Relaxed crystal structures

LuFe4P2 (P42/mnm), relaxed in PBEsol:
{"group": "P4_2/mnm", "cell": {"a": 6.879, "c": 3.525}, "sites": [["Lu", "2a", 0, 0, 0], ["Fe", "8i", 0.1555, 0.5794, 0], ["P", "4f", 0.2789, 0.2789, 0]]}
